Relaxed surfaces of KZr5N4O2 (R-3m)

Miller indices refer to the conventional cell with roughly a = 3.2 Å, c = 51.6 Å. A slab's termination, or an adsorbate's site, needn't be the most stable one. Unless it was free, the lattice is the bulk crystal's, which may come from another functional.

A (0001) slab (2 K, 8 N, 4 O and 10 Zr atoms), relaxed in r2SCAN:
24
Lattice="3.2253 0 0 0 5.5863 0 0 0 32.5706" pbc="T T F"
K 0 0.062 7.796
O 0 1.828 9.819
O 1.613 4.695 9.758
Zr 0 3.713 10.896
Zr 1.613 0.938 10.963
N 1.613 2.809 12.144
N 0 5.567 12.153
Zr 0 1.865 13.574
Zr 1.613 4.65 13.574
N 0 0 14.99
N 1.613 2.791 14.988
Zr 1.613 0.931 16.285
Zr 0 3.724 16.285
N 0 1.862 17.58
N 1.613 4.657 17.582
Zr 1.613 2.798 18.997
Zr 0 5.583 18.996
N 0 1.881 20.418
N 1.613 4.64 20.427
Zr 1.613 0.924 21.608
Zr 0 3.735 21.675
O 0 0.034 22.751
O 1.613 2.754 22.813
K 0 1.8 24.774

A (10-14) slab (4 K, 16 N, 8 O and 20 Zr atoms), relaxed in r2SCAN:
48
Lattice="3.2253 0 0 0 17.4135 0 0 0 28.5446" pbc="T T F"
Zr 0 1.08 8.046
N 1.613 2.626 8.396
Zr 0 3.934 9.099
N 1.613 17.273 9.067
O 1.613 5.365 9.686
K 0 7.589 9.67
Zr 0 16.316 10.285
Zr 1.613 1.673 10.598
O 1.613 9.685 10.707
N 0 3.261 11.134
Zr 0 10.896 11.44
N 1.613 15.188 11.364
N 0 0.468 11.748
Zr 1.613 4.686 11.788
N 1.613 12.312 11.891
O 0 6.057 12.377
Zr 0 13.923 12.48
K 1.613 8.058 12.846
Zr 1.613 16.8 12.97
Zr 0 2.271 13.298
O 0 10.159 13.375
N 1.613 3.828 13.851
Zr 1.613 11.616 14.056
N 0 15.687 14.069
N 1.613 1.13 14.476
Zr 0 5.2 14.488
N 0 12.988 14.693
O 1.613 6.657 15.17
Zr 1.613 14.545 15.246
Zr 0 0.016 15.575
K 0 8.758 15.699
Zr 1.613 2.894 16.064
O 1.613 10.759 16.167
N 0 4.504 16.654
Zr 0 12.131 16.756
N 1.613 16.348 16.796
Zr 1.613 5.92 17.105
N 0 1.628 17.181
N 1.613 13.556 17.41
O 0 7.131 17.838
Zr 0 15.143 17.947
Zr 1.613 0.5 18.259
K 1.613 9.227 18.875
O 0 11.451 18.858
Zr 1.613 12.882 19.445
N 0 16.957 19.478
N 0 14.19 20.149
Zr 1.613 15.736 20.499

A (01-12) slab (4 K, 16 N, 8 O and 20 Zr atoms), relaxed in r2SCAN:
48
Lattice="3.2253 0 0 0 17.1122 0 0 0 27.1712" pbc="T T F"
K 0 8.138 7.361
O 0 10.653 7.84
Zr 1.613 2.537 8.106
N 0 1.061 8.678
Zr 1.613 11.398 8.879
N 0 3.877 8.956
Zr 1.613 16.899 9.529
N 0 12.61 9.86
Zr 1.613 4.955 9.959
N 0 15.488 10.213
O 1.613 10.206 10.516
Zr 0 2.292 10.724
Zr 1.613 13.965 10.879
O 0 6.004 11.098
N 1.613 0.776 11.439
Zr 0 11.266 11.623
N 1.613 3.621 11.735
K 1.613 7.974 11.866
Zr 0 16.487 12.229
N 1.613 12.329 12.654
Zr 0 4.735 12.798
N 1.613 15.102 12.948
O 0 9.789 13.3
Zr 1.613 1.969 13.475
Zr 0 13.624 13.696
O 1.613 5.804 13.871
N 0 0.491 14.223
Zr 1.613 10.858 14.373
N 0 3.263 14.518
Zr 1.613 16.218 14.943
K 0 7.618 15.305
N 0 11.972 15.437
Zr 1.613 4.326 15.549
N 0 14.817 15.732
O 1.613 9.588 16.073
Zr 0 1.627 16.292
Zr 1.613 13.3 16.447
O 0 5.386 16.655
N 1.613 0.105 16.958
Zr 0 10.637 17.212
N 1.613 2.982 17.311
Zr 0 15.806 17.642
N 1.613 11.715 18.215
Zr 0 4.194 18.292
N 1.613 14.532 18.494
Zr 0 13.055 19.065
O 1.613 4.94 19.331
K 1.613 7.455 19.81

A (10-11) slab (4 K, 16 N, 8 O and 20 Zr atoms), relaxed in r2SCAN with the first 19 atoms held:
48
Lattice="3.2253 0 0 -1.6126 17.0361 0 0 0 27.9423" pbc="T T F"
Zr 1.613 14.428 11.795
O 1.613 10.575 12.006
Zr 1.613 5.481 12.285
Zr 1.613 0.153 12.577
Zr 0 11.861 12.868
O 0 6.766 13.147
Zr 0 2.914 13.358
N 1.613 15.932 13.578
N 1.613 13.114 13.732
K 1.613 8.747 13.971
N 1.613 4.38 14.21
N 1.613 1.562 14.364
Zr 0 14.581 14.584
O 0 10.728 14.795
Zr 0 5.633 15.074
Zr 0 0.305 15.366
Zr 1.613 12.013 15.657
O 1.613 6.919 15.936
Zr 1.613 3.066 16.147
K 1.613 9.454 7.401
Zr 0 2.549 8.008
N 1.613 4.026 8.605
N 1.613 1.18 8.814
O 0 10.7 9.178
Zr 0 5.243 9.452
Zr 0 0.052 9.869
Zr 1.613 11.685 10.203
O 1.613 6.485 10.375
Zr 1.613 2.743 10.611
K 0 8.517 10.848
N 0 15.836 10.813
N 0 12.962 10.914
N 0 4.229 11.386
N 0 1.38 11.569
N 0 16.13 16.383
N 0 13.305 16.532
N 0 4.536 16.977
N 0 1.677 17.129
K 0 8.988 17.244
Zr 1.613 14.787 17.327
O 1.613 11.047 17.666
Zr 1.613 5.859 17.77
Zr 1.613 0.444 18.07
Zr 0 12.365 18.437
O 0 6.785 18.607
N 1.613 16.349 19.126
N 1.613 13.518 19.371
Zr 0 14.992 19.948

A (10-17) slab (4 K, 16 N, 8 O and 20 Zr atoms), relaxed in r2SCAN with the first 21 atoms held:
48
Lattice="3.2253 0 0 -1.6126 18.2164 0 0 0 28.8046" pbc="T T F"
O 0 7.748 11.972
Zr 1.613 9.236 12.399
N 0 10.694 12.838
Zr 1.613 18.086 12.997
Zr 0 15.218 13.098
Zr 1.613 12.351 13.2
N 1.613 1.527 13.359
Zr 0 2.984 13.797
O 1.613 4.472 14.224
K 0 6.61 14.402
N 1.613 14.329 14.436
N 0 17.108 14.368
O 1.613 8.748 14.58
Zr 0 10.236 15.007
N 1.613 11.693 15.446
Zr 1.613 0.869 15.605
Zr 1.613 16.218 15.706
Zr 0 13.35 15.808
N 0 2.526 15.967
Zr 1.613 3.983 16.406
O 0 5.471 16.833
K 0 4.116 7.789
Zr 1.613 16.05 8.021
N 0 17.626 8.121
Zr 0 0.797 8.611
O 1.613 2.317 8.974
N 0 15.011 9.22
Zr 0 17.06 10.45
Zr 1.613 14.261 10.562
N 0 0.525 10.743
Zr 1.613 2.047 11.145
K 1.613 5.731 11.322
O 0 3.443 11.592
N 0 13.388 11.846
N 1.613 16.067 11.765
N 0 15.368 17.04
N 1.613 18.039 16.962
O 0 9.747 17.188
K 1.613 7.523 17.544
Zr 1.613 11.147 17.645
N 0 12.683 18.045
Zr 0 17.16 18.256
Zr 1.613 14.361 18.352
N 1.613 16.387 19.596
O 1.613 10.944 19.768
Zr 0 12.336 20.137
N 1.613 13.742 20.669
Zr 0 15.339 20.777

A (10-17) slab (6 K, 24 N, 12 O and 30 Zr atoms), relaxed in r2SCAN with the first 21 atoms held:
72
Lattice="3.2253 0 0 -1.6126 18.2164 0 0 0 34.0212" pbc="T T F"
O 1.613 8.748 14.58
Zr 0 10.236 15.007
N 1.613 11.693 15.446
Zr 1.613 0.869 15.605
Zr 1.613 16.218 15.706
Zr 0 13.35 15.808
N 0 2.526 15.967
Zr 1.613 3.983 16.406
O 0 5.471 16.833
K 1.613 7.609 17.011
N 0 15.328 17.044
N 1.613 18.107 16.977
O 0 9.747 17.189
Zr 1.613 11.235 17.615
N 0 12.692 18.054
Zr 0 1.868 18.213
Zr 0 17.217 18.315
Zr 1.613 14.35 18.416
N 1.613 3.526 18.575
Zr 0 4.983 19.014
O 1.613 6.471 19.441
K 0 4.059 7.677
Zr 1.613 16.016 8.047
N 0 17.592 8.134
Zr 0 0.767 8.597
O 1.613 2.298 8.95
N 0 15.002 9.255
Zr 0 17.058 10.478
Zr 1.613 14.268 10.602
N 0 0.507 10.741
Zr 1.613 2.029 11.102
K 1.613 5.738 11.195
O 0 3.454 11.604
N 1.613 16.052 11.805
N 0 13.361 11.862
O 0 7.856 12.027
Zr 1.613 9.168 12.526
N 0 10.624 12.786
Zr 1.613 18.09 13.017
Zr 1.613 12.291 13.156
Zr 0 15.197 13.173
N 1.613 1.536 13.311
Zr 0 2.984 13.761
O 1.613 4.434 14.216
K 0 6.518 14.3
N 0 17.113 14.386
N 1.613 14.302 14.459
N 1.613 0.916 19.565
N 1.613 16.321 19.634
K 0 8.69 19.723
O 1.613 10.768 19.802
Zr 0 12.222 20.238
N 1.613 13.674 20.696
Zr 0 0.022 20.849
Zr 1.613 2.93 20.878
Zr 0 15.34 20.999
N 0 4.602 21.252
Zr 1.613 6.052 21.496
O 0 7.382 22.05
N 0 1.846 22.173
N 0 17.37 22.214
O 0 11.719 22.391
K 1.613 9.551 22.828
Zr 1.613 13.156 22.884
N 0 14.689 23.255
Zr 1.613 0.921 23.432
Zr 1.613 16.349 23.535
N 0 0.164 24.779
O 1.613 12.94 25
Zr 0 14.347 25.352
N 1.613 15.754 25.868
Zr 0 17.347 25.967

A (01-15) slab (4 K, 16 N, 8 O and 20 Zr atoms), relaxed in r2SCAN with the first 21 atoms held:
48
Lattice="3.2253 0 0 1.6126 17.6361 0 0 0 28.9082" pbc="T T F"
Zr 1.613 0.897 12.027
N 1.613 16.933 12.555
N 1.613 11.193 12.914
O 1.613 4.619 13.046
Zr 3.225 15.424 13.107
O 3.225 8.593 13.168
N 3.225 2.019 13.3
N 1.613 13.915 13.659
Zr 3.225 12.315 14.187
Zr 1.613 9.54 14.393
Zr 1.613 2.935 14.516
K 3.225 6.238 14.454
Zr 3.225 0.16 14.721
N 3.225 16.196 15.249
N 3.225 10.456 15.608
O 3.225 3.882 15.74
Zr 1.613 14.687 15.801
O 1.613 7.856 15.862
N 1.613 1.282 15.994
N 3.225 13.178 16.354
Zr 1.613 11.578 16.881
O 3.225 10.349 7.934
K 3.225 7.836 8.307
Zr 1.613 10.967 9.046
Zr 3.225 1.546 9.519
N 3.225 17.621 9.85
N 3.225 11.959 10.223
O 1.613 9.386 10.373
Zr 1.613 16.222 10.506
N 1.613 2.732 10.579
N 3.225 14.73 10.985
Zr 1.613 13.105 11.446
K 1.613 7.061 11.676
Zr 3.225 10.305 11.713
Zr 3.225 3.62 11.776
Zr 3.225 8.853 17.126
Zr 3.225 2.145 17.182
Zr 3.225 16.976 17.457
K 1.613 5.396 17.597
N 1.613 15.38 17.932
N 1.613 9.726 18.333
O 1.613 2.985 18.45
Zr 3.225 13.886 18.4
N 3.225 0.539 18.63
N 1.613 12.48 19.055
Zr 3.225 10.924 19.385
Zr 1.613 1.567 19.926
O 3.225 1.913 21.026

A (01-15) slab (6 K, 24 N, 12 O and 30 Zr atoms), relaxed in r2SCAN with the first 21 atoms held:
72
Lattice="3.2253 0 0 1.6126 17.6361 0 0 0 34.2964" pbc="T T F"
Zr 3.225 0.16 14.721
N 3.225 16.196 15.249
N 3.225 10.456 15.608
O 3.225 3.882 15.74
Zr 1.613 14.687 15.801
O 1.613 7.856 15.862
N 1.613 1.282 15.994
N 3.225 13.178 16.354
Zr 1.613 11.578 16.881
K 1.613 5.5 17.148
Zr 3.225 8.803 17.087
Zr 3.225 2.197 17.21
Zr 3.225 17.059 17.416
N 1.613 15.459 17.943
N 1.613 9.718 18.303
O 1.613 3.144 18.434
Zr 3.225 13.95 18.495
O 3.225 7.119 18.556
N 3.225 0.545 18.688
N 1.613 12.441 19.048
Zr 3.225 10.84 19.575
O 3.225 10.344 7.919
K 3.225 7.832 8.219
Zr 1.613 10.964 9.036
Zr 3.225 1.478 9.524
N 3.225 17.573 9.879
N 3.225 11.951 10.211
O 1.613 9.39 10.366
Zr 1.613 16.185 10.537
N 1.613 2.674 10.562
N 3.225 14.7 11.01
Zr 1.613 13.084 11.448
K 1.613 7.067 11.6
Zr 3.225 3.583 11.718
Zr 3.225 10.308 11.702
Zr 1.613 0.865 12.082
N 1.613 16.886 12.564
N 1.613 11.213 12.916
O 1.613 4.568 12.987
O 3.225 8.582 13.159
Zr 3.225 15.376 13.155
N 3.225 2.034 13.267
N 1.613 13.893 13.669
Zr 3.225 12.307 14.182
K 3.225 6.216 14.379
Zr 1.613 9.53 14.366
Zr 1.613 2.959 14.489
Zr 1.613 8.037 19.806
Zr 1.613 1.468 19.895
Zr 1.613 16.321 20.112
K 3.225 4.7 20.299
N 3.225 14.73 20.627
N 3.225 8.967 21.025
O 3.225 2.291 21.071
Zr 1.613 13.255 21.154
O 1.613 6.527 21.291
N 3.225 17.437 21.385
N 3.225 11.752 21.733
Zr 1.613 10.135 22.213
Zr 3.225 0.721 22.572
Zr 3.225 7.386 22.588
Zr 3.225 15.537 22.848
N 1.613 13.938 23.295
N 1.613 8.316 23.73
O 1.613 1.561 23.844
Zr 3.225 12.445 23.766
N 1.613 16.728 24.041
N 1.613 11.057 24.419
Zr 3.225 9.513 24.768
K 1.613 3.935 24.872
Zr 1.613 0.115 25.29
O 3.225 0.656 26.353
